Relaxed structures: CsLiMgS2

Films of CsLiMgS2 with (100) faces were cut to different thicknesses. Each has the bulk's composition, and bare surfaces. The in-plane lattice was held at the bulk's, and all atoms relaxed.

CsLiMgS2 (I-4m2), relaxed in HSE06:
{"group": "I-4m2", "cell": {"a": 4.193, "c": 14.201}, "sites": [["Cs", "2a", 0, 0, 0], ["Li", "2d", 0, 0.5, 0.75], ["Mg", "2c", 0, 0.5, 0.25], ["S", "4e", 0, 0, 0.3407]]}

CsLiMgS2 (I-4m2), relaxed in PBEsol:
{"group": "I-4m2", "cell": {"a": 4.161, "c": 13.896}, "sites": [["Cs", "2a", 0, 0, 0], ["Li", "2d", 0, 0.5, 0.75], ["Mg", "2c", 0, 0.5, 0.25], ["S", "4e", 0, 0, 0.3438]]}

The (100) surface of CsLiMgS2 (I-4m2), 4.2 Å film, relaxed in HSE06:
10
Lattice="14.2016 0 0 0 4.1933 0 0 0 15.0807" pbc="T T F"
Cs 14.157 0 5.355
S 2.595 2.097 5.774
Li 3.585 0 5.989
S 11.596 2.097 6.566
Mg 10.671 0 7.177
Mg 3.57 2.097 7.904
S 4.496 0 8.515
Li 10.686 2.097 9.092
S 9.696 0 9.306
Cs 7.056 2.097 9.725

The (100) surface of CsLiMgS2 (I-4m2), 4.2 Å film, relaxed in PBEsol:
10
Lattice="13.8961 0 0 0 4.1613 0 0 0 15.0807" pbc="T T F"
Cs 13.848 0 5.337
S 2.533 2.081 5.782
Li 3.563 0 6.02
S 11.353 2.081 6.527
Mg 10.391 0 7.139
Mg 3.443 2.081 7.941
S 4.405 0 8.553
Li 10.511 2.081 9.06
S 9.481 0 9.299
Cs 6.9 2.081 9.743

The (100) surface of CsLiMgS2 (I-4m2), 4.2 Å film, relaxed in r2SCAN:
10
Lattice="14.1674 0 0 0 4.1925 0 0 0 15.0807" pbc="T T F"
Cs 14.114 0 5.311
S 2.596 2.096 5.772
Li 3.6 0 5.982
S 11.559 2.096 6.547
Mg 10.632 0 7.167
Mg 3.549 2.096 7.913
S 4.476 0 8.533
Li 10.684 2.096 9.098
S 9.679 0 9.309
Cs 7.031 2.096 9.77

The (100) surface of CsLiMgS2 (I-4m2), 6.2 Å film, relaxed in HSE06:
15
Lattice="14.2016 0 0 0 4.1933 0 0 0 17.1613" pbc="T T F"
Li 3.362 0 6.429
S 11.627 2.097 6.401
S 2.635 2.097 6.494
Cs 6.873 2.097 6.538
Mg 10.758 0 6.732
Cs 0.388 0 8.581
S 5.19 0 8.581
S 9.153 0 8.581
Mg 3.747 2.097 8.581
Li 10.424 2.097 8.581
Mg 10.758 0 10.43
Cs 6.873 2.097 10.623
Li 3.362 0 10.733
S 2.635 2.097 10.667
S 11.627 2.097 10.76

The (100) surface of CsLiMgS2 (I-4m2), 6.2 Å film, relaxed in PBEsol:
15
Lattice="13.8961 0 0 0 4.1613 0 0 0 17.1613" pbc="T T F"
Li 3.287 0 6.433
S 11.461 2.081 6.425
S 2.505 2.081 6.498
Cs 6.747 2.081 6.589
Mg 10.536 0 6.726
Cs 0.336 0 8.581
S 5.077 0 8.581
S 8.929 0 8.581
Mg 3.616 2.081 8.581
Li 10.245 2.081 8.581
Mg 10.536 0 10.435
Cs 6.747 2.081 10.572
Li 3.287 0 10.728
S 2.505 2.081 10.664
S 11.461 2.081 10.737

The (100) surface of CsLiMgS2 (I-4m2), 6.2 Å film, relaxed in r2SCAN:
15
Lattice="14.1674 0 0 0 4.1925 0 0 0 17.1613" pbc="T T F"
Li 3.34 0 6.416
S 11.626 2.096 6.405
S 2.595 2.096 6.5
Cs 6.878 2.096 6.54
Mg 10.747 0 6.726
Cs 0.349 0 8.581
S 5.167 0 8.581
S 9.144 0 8.581
Mg 3.722 2.096 8.581
Li 10.417 2.096 8.581
Mg 10.747 0 10.436
Cs 6.878 2.096 10.622
Li 3.34 0 10.746
S 2.595 2.096 10.662
S 11.626 2.096 10.756

The (100) surface of CsLiMgS2 (I-4m2), 8.3 Å film, relaxed in HSE06:
20
Lattice="14.2016 0 0 0 4.1933 0 0 0 19.242" pbc="T T F"
S 11.922 2.097 4.608
Mg 10.853 0 4.822
Cs 14.179 0 6.592
S 9.427 0 6.745
Li 10.661 2.097 6.764
Li 3.234 0 8.434
S 2.191 2.097 8.381
Cs 7.234 2.097 8.534
Mg 10.659 0 8.868
S 11.952 2.097 8.927
S 4.851 0 10.315
Mg 3.558 2.097 10.373
Cs 0.133 0 10.708
Li 10.334 2.097 10.808
S 9.291 0 10.861
Li 3.56 0 12.478
S 2.326 2.097 12.497
Cs 7.078 2.097 12.65
Mg 3.752 2.097 14.42
S 4.821 0 14.634

The (100) surface of CsLiMgS2 (I-4m2), 8.3 Å film, relaxed in PBEsol:
20
Lattice="13.8961 0 0 0 4.1613 0 0 0 19.242" pbc="T T F"
S 11.71 2.081 4.629
Mg 10.608 0 4.818
S 9.177 0 6.743
Cs 13.837 0 6.651
Li 10.428 2.081 6.759
Li 3.196 0 8.427
S 2.119 2.081 8.394
Cs 7.091 2.081 8.583
Mg 10.423 0 8.852
S 11.736 2.081 8.907
S 4.788 0 10.335
Mg 3.475 2.081 10.39
Cs 0.143 0 10.658
S 9.067 0 10.848
Li 10.144 2.081 10.815
Li 3.48 0 12.482
S 2.229 2.081 12.499
Cs 6.889 2.081 12.591
Mg 3.66 2.081 14.424
S 4.762 0 14.613

The (100) surface of CsLiMgS2 (I-4m2), 8.3 Å film, relaxed in r2SCAN:
20
Lattice="14.1674 0 0 0 4.1925 0 0 0 19.242" pbc="T T F"
S 11.89 2.096 4.581
Mg 10.818 0 4.791
Cs 14.131 0 6.6
S 9.4 0 6.725
Li 10.63 2.096 6.737
Li 3.247 0 8.436
S 2.191 2.096 8.399
Cs 7.211 2.096 8.546
Mg 10.636 0 8.845
S 11.935 2.096 8.896
S 4.851 0 10.346
Mg 3.552 2.096 10.397
Cs 0.127 0 10.696
S 9.275 0 10.843
Li 10.331 2.096 10.806
Li 3.546 0 12.505
S 2.316 2.096 12.517
Cs 7.047 2.096 12.642
Mg 3.735 2.096 14.451
S 4.806 0 14.661
